Relaxed crystal structures

K3NaF4 (Pm-3m), relaxed in r2SCAN:
{"group": "Pm-3m", "cell": {"a": 5.196}, "sites": [["Na", "1a", 0, 0, 0], ["K", "3c", 0, 0.5, 0.5], ["F", "1b", 0.5, 0.5, 0.5], ["F", "3d", 0.5, 0, 0]]}

NaPF6 (R-3m), relaxed in r2SCAN:
{"group": "R-3m", "cell": {"a": 7.044, "c": 6.357}, "sites": [["P", "3a", 0, 0, 0], ["Na", "3b", 0, 0, 0.5], ["F", "18h", 0.1075, 0.215, 0.1486]]}

NaPF6 (P312), relaxed in r2SCAN:
{"group": "P312", "cell": {"a": 4.934, "c": 4.685}, "sites": [["Na", "1a", 0, 0, 0], ["P", "1d", "1/3", "2/3", 0.5], ["F", "6l", 0.0661, 0.3993, 0.6995]]}

Rb3NaF4 (R-3m), relaxed in r2SCAN:
{"group": "R-3m", "cell": {"a": 3.777, "c": 37.95}, "sites": [["Na", "3a", 0, 0, 0], ["Rb", "3b", 0, 0, 0.5], ["Rb", "6c", 0, 0, 0.2572], ["F", "6c", 0, 0, 0.1214], ["F", "6c", 0, 0, 0.3644]]}

K3NaF4 (Fmm2), relaxed in r2SCAN:
{"group": "Fmm2", "cell": {"a": 10.289, "b": 7.364, "c": 7.364}, "sites": [["Na", "4a", 0, 0, 0.02], ["K", "4a", 0, 0, 0.5025], ["K", "8b", 0.25, 0.25, 0.252], ["F", "8c", 0, 0.2378, 0.2395], ["F", "8d", 0.2244, 0, 0.0008]]}

NaBiF4 (P4/mmm), relaxed in PBE:
{"group": "P4/mmm", "cell": {"a": 3.973, "c": 5.669}, "sites": [["Bi", "1a", 0, 0, 0], ["Na", "1d", 0.5, 0.5, 0.5], ["F", "4i", 0, 0.5, 0.2373]]}

NaBiF4 (R-3m), relaxed in PBE:
{"group": "R-3m", "cell": {"a": 4.123, "c": 19.297}, "sites": [["Bi", "3a", 0, 0, 0], ["Na", "3b", 0, 0, 0.5], ["F", "6c", 0, 0, 0.1165], ["F", "6c", 0, 0, 0.3629]]}

NaBiF4 (R-3m), relaxed in r2SCAN:
{"group": "R-3m", "cell": {"a": 4.064, "c": 18.759}, "sites": [["Bi", "3a", 0, 0, 0], ["Na", "3b", 0, 0, 0.5], ["F", "6c", 0, 0, 0.1186], ["F", "6c", 0, 0, 0.3643]]}

NaTl3F4 (R-3m), relaxed in PBE:
{"group": "R-3m", "cell": {"a": 3.791, "c": 39.019}, "sites": [["Na", "3a", 0, 0, 0], ["Tl", "3b", 0, 0, 0.5], ["Tl", "6c", 0, 0, 0.2569], ["F", "6c", 0, 0, 0.1216], ["F", "6c", 0, 0, 0.3646]]}

Rb3NaF4 (R-3m), relaxed in r2SCAN:
{"group": "R-3m", "cell": {"a": 3.737, "c": 38.7}, "sites": [["Na", "3a", 0, 0, 0], ["Rb", "3b", 0, 0, 0.5], ["Rb", "6c", 0, 0, 0.409], ["F", "6c", 0, 0, 0.1211], ["F", "6c", 0, 0, 0.3025]]}

K3NaF4 (R-3m), relaxed in r2SCAN:
{"group": "R-3m", "cell": {"a": 3.557, "c": 37.337}, "sites": [["Na", "3a", 0, 0, 0], ["K", "3b", 0, 0, 0.5], ["K", "6c", 0, 0, 0.0799], ["F", "6c", 0, 0, 0.3685], ["F", "6c", 0, 0, 0.21]]}
